Relaxed point defects in Na2Pb5Cl12 (C2/m)

Each is one defect in a periodic cell, named by the atoms that it adds and removes. Nearby atoms may have rearranged, and its site needn't be the most stable one. Unless it was free, the lattice is the bulk crystal's, which may come from another functional.

Pb in place of one Cl atom (Cl35Na6Pb16, charge +2, atomic moments summing to 0.5 μB), relaxed in r2SCAN+rVV10:
57
Lattice="-5.2643 3.7432 -8.9062 2.7527 -7.4865 -8.8935 -8.017 -11.2297 -0.0127" pbc="T T T"
Pb -5.948 -7.663 -16.353
Cl -9.765 -14.412 -15.762
Pb -8.687 -11.341 -14.631
Cl -6.303 -13.317 -14.146
Cl -6.081 -5.679 -14.016
Cl -6.229 -9.413 -13.936
Pb -4.063 -11.34 -13.448
Pb -3.897 -3.742 -13.427
Cl -9.628 -9.455 -12.79
Cl -1.811 -5.664 -12.691
Cl -9.91 -13.037 -12.564
Pb -7.545 -14.989 -11.957
Pb -7.358 -7.414 -12.042
Cl -4.875 -14.862 -10.916
Cl -4.817 -7.375 -10.882
Cl -4.626 -3.597 -10.906
Cl -4.744 0.303 -10.826
Cl -4.215 -11.296 -10.647
Pb -1.953 -7.526 -10.34
Cl -11.65 -7.176 -10.275
Pb -9.968 -11.292 -10.226
Cl -7.957 -5.443 -10.009
Cl -7.943 -1.661 -9.888
Cl 0.35 -9.261 -9.792
Cl -7.788 -9.232 -9.795
Cl -7.844 -13.175 -9.7
Cl 0.191 -5.571 -9.719
Na -5.178 -9.4 -9.096
Na -5.336 -16.662 -8.957
Na -5.399 -5.343 -8.995
Na -5.397 -1.765 -9.024
Na -5.29 -12.917 -8.884
Na -5.133 2.201 -8.782
Cl -2.692 -9.34 -8.08
Pb -9.999 -6.292 -8.134
Cl -2.812 -5.702 -8.148
Cl -2.915 -1.877 -8.066
Cl -2.759 -13.466 -8.039
Cl -10.641 -9.695 -7.864
Pb -0.75 -3.744 -7.483
Cl -6.33 -3.526 -7.252
Cl -5.662 -7.345 -7.169
Cl -5.906 -14.82 -6.98
Cl -6.347 -11.027 -7.023
Pb -8.047 -8.7 -6.973
Cl -5.898 0.221 -7.025
Pb -3.09 -7.507 -5.932
Pb -3.396 -0.18 -5.718
Cl -0.902 -1.91 -5.164
Cl -0.811 -5.577 -5.103
Cl -9.038 -9.765 -4.412
Pb -6.608 -11.454 -4.233
Cl -4.624 -9.335 -4.113
Cl -4.416 -5.583 -4.104
Cl -4.618 -1.98 -3.819
Pb -2.099 -3.608 -3.098
Pb -4.789 -7.217 -1.843

Pb in place of one Cl atom (Cl35Na6Pb16, charge -2, atomic moments summing to 0.5 μB), loosely relaxed in r2SCAN+rVV10:
57
Lattice="-5.2643 3.7432 -8.9062 2.7527 -7.4865 -8.8935 -8.017 -11.2297 -0.0127" pbc="T T T"
Pb -5.891 -7.485 -16.438
Cl -3.878 -3.661 -16.182
Pb -8.319 -11.348 -14.619
Cl -5.883 -13.089 -14
Cl -5.932 -9.244 -13.98
Cl -6.527 -5.847 -14.042
Pb -3.849 -11.133 -13.376
Pb -3.936 -4.081 -13.395
Pb -9.989 -13.138 -12.805
Cl -9.704 -9.311 -12.715
Cl -1.518 -5.749 -12.746
Pb -7.394 -14.784 -12.103
Pb -7.392 -7.602 -11.92
Cl -4.993 -11.184 -10.852
Cl -4.697 -7.457 -10.858
Cl -4.623 -14.929 -10.755
Cl -4.842 0.107 -10.751
Cl -4.585 -3.743 -10.691
Pb -10.052 -11.302 -10.413
Pb -1.846 -7.44 -10.318
Cl 0.196 -9.465 -9.871
Cl -7.788 -5.744 -9.804
Cl 0.184 -5.411 -9.825
Cl -7.712 -1.734 -9.841
Cl -7.789 -13.221 -9.604
Cl -7.848 -9.241 -9.579
Na -5.306 -16.884 -8.867
Na -5.235 -12.989 -8.908
Na -5.27 -9.394 -8.931
Na -5.268 -5.535 -8.916
Na -5.24 -1.92 -8.888
Na -5.368 2.041 -8.83
Cl -2.661 -13.004 -8.288
Cl -2.719 -9.231 -8.179
Cl -10.746 -5.463 -8.078
Cl -2.743 -5.715 -8.031
Cl -2.744 -1.86 -7.995
Cl -11.018 -9.065 -7.643
Pb -8.649 -7.46 -7.491
Pb -0.519 -3.793 -7.504
Cl -6.221 -3.724 -7.218
Cl -5.754 -14.916 -6.986
Cl -5.704 -11.181 -7.033
Cl -5.791 -7.463 -7.009
Cl -5.756 0.039 -6.94
Pb -3.088 0.035 -5.857
Pb -3.214 -7.526 -5.817
Cl -8.743 -9.322 -5.124
Cl -0.726 -1.944 -5.091
Cl -0.873 -5.767 -4.964
Pb -6.616 -11.212 -4.427
Cl -4.393 -1.817 -3.858
Cl -4.511 -9.314 -3.788
Cl -4.451 -5.644 -3.849
Pb -2.059 -3.793 -3.166
Cl -7.219 -11.194 -1.715
Pb -4.666 -7.443 -1.394

Pb in place of one Na atom (Cl36Na5Pb16, charge +3), loosely relaxed in r2SCAN+rVV10:
57
Lattice="-5.2643 3.7432 -8.9062 2.7527 -7.4865 -8.8935 -8.017 -11.2297 -0.0127" pbc="T T T"
Pb -5.881 -7.498 -16.381
Cl -3.171 -3.629 -16.106
Pb -8.226 -11.091 -14.577
Cl -6.129 -13.113 -13.986
Cl -6.085 -9.335 -13.891
Cl -6.108 -5.626 -13.949
Pb -3.982 -3.785 -13.179
Cl -9.743 -13.078 -12.83
Cl -9.721 -9.386 -12.789
Cl -1.678 -5.597 -12.641
Pb -7.587 -14.851 -12.158
Pb -7.407 -7.448 -11.983
Cl -4.709 0.038 -10.862
Cl -4.763 -7.47 -10.836
Cl -4.762 -15.084 -10.676
Cl -4.272 -11.258 -10.66
Cl -4.368 -3.688 -10.631
Pb -9.927 -11.241 -10.318
Pb -2.044 -7.679 -10.346
Cl -7.839 -13.294 -9.795
Cl -7.803 -9.273 -9.78
Cl 0.325 -5.583 -9.752
Cl -7.752 -1.733 -9.796
Cl 0.229 -9.461 -9.714
Cl -7.843 -5.693 -9.746
Na -5.254 -9.458 -8.963
Pb -5.265 -16.9 -8.914
Na -5.247 -12.943 -8.949
Na -5.265 -5.536 -8.886
Na -5.276 -1.889 -8.856
Na -5.268 1.78 -8.883
Cl -10.751 -9.453 -8.072
Cl -2.671 -5.724 -8.104
Cl -10.85 -5.582 -8.074
Cl -2.694 -13.291 -8.032
Cl -2.743 -9.304 -8.029
Cl -2.768 -1.733 -7.996
Pb -8.485 -7.639 -7.476
Pb -0.809 -3.647 -7.418
Cl -5.764 -15.056 -7.172
Cl -6.256 -11.259 -7.195
Cl -6.172 -3.725 -7.188
Cl -5.769 -7.532 -7.004
Cl -5.819 0.068 -6.883
Pb -3.131 -7.491 -5.835
Pb -3.182 0.048 -5.779
Cl -8.798 -9.315 -5.054
Cl -0.799 -1.866 -5.068
Cl -0.789 -5.595 -5.049
Pb -6.598 -11.195 -4.621
Pb -6.584 -3.743 -4.495
Cl -4.454 -9.337 -3.894
Cl -4.393 -5.645 -3.873
Cl -4.429 -1.855 -3.872
Pb -2.071 -3.715 -3.111
Cl -7.357 -11.157 -1.688
Pb -4.45 -7.359 -1.506

Pb in place of one Na atom (Cl36Na5Pb16, charge +1), relaxed in r2SCAN+rVV10:
57
Lattice="-5.2643 3.7432 -8.9062 2.7527 -7.4865 -8.8935 -8.017 -11.2297 -0.0127" pbc="T T T"
Pb -5.851 -7.486 -16.38
Cl -3.486 -3.888 -16.096
Pb -8.341 -11.144 -14.65
Cl -6.095 -13.102 -13.929
Cl -6.086 -9.322 -13.938
Cl -6.075 -5.632 -13.933
Pb -3.92 -3.73 -13.248
Cl -9.704 -13.059 -12.791
Cl -9.7 -9.365 -12.766
Cl -1.723 -5.623 -12.782
Pb -7.441 -14.898 -12.083
Pb -7.397 -7.452 -12.001
Cl -4.714 -14.887 -10.955
Cl -4.768 -7.469 -10.83
Cl -4.733 -0.07 -10.847
Cl -4.27 -11.193 -10.613
Cl -4.289 -3.756 -10.591
Pb -9.944 -11.223 -10.322
Pb -2.001 -7.56 -10.342
Cl -7.808 -13.214 -9.799
Cl 0.208 -9.469 -9.779
Cl -7.809 -9.247 -9.79
Cl -7.796 -5.695 -9.806
Cl 0.078 -5.498 -9.845
Cl -7.792 -1.761 -9.793
Pb -5.269 -16.973 -8.909
Na -5.254 -12.98 -8.934
Na -5.254 -9.418 -8.926
Na -5.264 -5.537 -8.884
Na -5.273 -1.984 -8.877
Na -5.271 1.776 -8.906
Cl -2.716 -13.216 -8.032
Cl -10.743 -9.453 -8.032
Cl -2.718 -9.27 -8.014
Cl -2.721 -5.72 -8.016
Cl -10.612 -5.499 -7.981
Cl -2.732 -1.755 -8.02
Pb -8.524 -7.545 -7.483
Pb -0.666 -3.674 -7.438
Cl -6.263 -11.202 -7.236
Cl -6.236 -3.764 -7.187
Cl -5.756 -7.501 -6.977
Cl -5.793 -0.051 -6.952
Cl -5.816 -14.863 -6.878
Pb -3.118 -7.484 -5.816
Pb -3.176 0.029 -5.792
Cl -8.836 -9.325 -5.051
Cl -0.823 -5.573 -5.056
Cl -0.821 -1.88 -5.055
Pb -6.616 -11.21 -4.573
Pb -6.628 -3.743 -4.458
Cl -4.448 -9.331 -3.874
Cl -4.409 -5.641 -3.861
Cl -4.427 -1.848 -3.874
Pb -2.101 -3.734 -3.107
Cl -7.073 -11.379 -1.732
Pb -4.597 -7.415 -1.482

Pb in place of one Na atom (Cl36Na5Pb16, charge +2, atomic moments summing to 0.8 μB), loosely relaxed in r2SCAN+rVV10:
57
Lattice="-5.2643 3.7432 -8.9062 2.7527 -7.4865 -8.8935 -8.017 -11.2297 -0.0127" pbc="T T T"
Pb -5.88 -7.502 -16.379
Cl -3.225 -3.738 -16.041
Pb -8.282 -11.141 -14.615
Cl -6.094 -5.63 -13.952
Cl -6.112 -13.121 -13.941
Cl -6.096 -9.338 -13.913
Pb -3.961 -3.767 -13.188
Cl -9.733 -13.08 -12.803
Cl -9.719 -9.384 -12.783
Cl -1.702 -5.618 -12.705
Pb -7.526 -14.897 -12.11
Pb -7.398 -7.453 -11.998
Cl -4.735 -14.967 -10.843
Cl -4.761 -7.472 -10.842
Cl -4.72 -0.005 -10.845
Cl -4.246 -11.224 -10.626
Cl -4.351 -3.714 -10.6
Pb -9.929 -11.237 -10.322
Pb -2.02 -7.621 -10.336
Cl -7.826 -13.26 -9.806
Cl -7.807 -9.252 -9.793
Cl -7.81 -5.69 -9.789
Cl 0.175 -5.549 -9.793
Cl -7.771 -1.745 -9.784
Cl 0.217 -9.461 -9.719
Na -5.256 -12.966 -8.955
Na -5.257 -9.436 -8.957
Pb -5.261 -16.921 -8.923
Na -5.267 -5.553 -8.888
Na -5.272 -1.918 -8.858
Na -5.268 1.798 -8.89
Cl -10.745 -9.444 -8.066
Cl -2.705 -5.726 -8.055
Cl -2.715 -13.258 -8.027
Cl -2.739 -9.288 -8.015
Cl -10.698 -5.542 -8.032
Cl -2.746 -1.736 -8.009
Pb -8.506 -7.587 -7.479
Pb -0.736 -3.664 -7.436
Cl -6.272 -11.231 -7.237
Cl -6.176 -3.748 -7.187
Cl -5.791 -14.944 -7.021
Cl -5.764 -7.521 -6.993
Cl -5.809 0.019 -6.915
Pb -3.137 -7.485 -5.822
Pb -3.175 0.037 -5.791
Cl -8.821 -9.318 -5.06
Cl -0.806 -1.879 -5.066
Cl -0.802 -5.585 -5.05
Pb -6.603 -11.205 -4.628
Pb -6.607 -3.74 -4.472
Cl -4.455 -9.337 -3.88
Cl -4.4 -5.642 -3.861
Cl -4.416 -1.845 -3.868
Pb -2.081 -3.722 -3.101
Cl -7.295 -11.265 -1.768
Pb -4.518 -7.386 -1.49
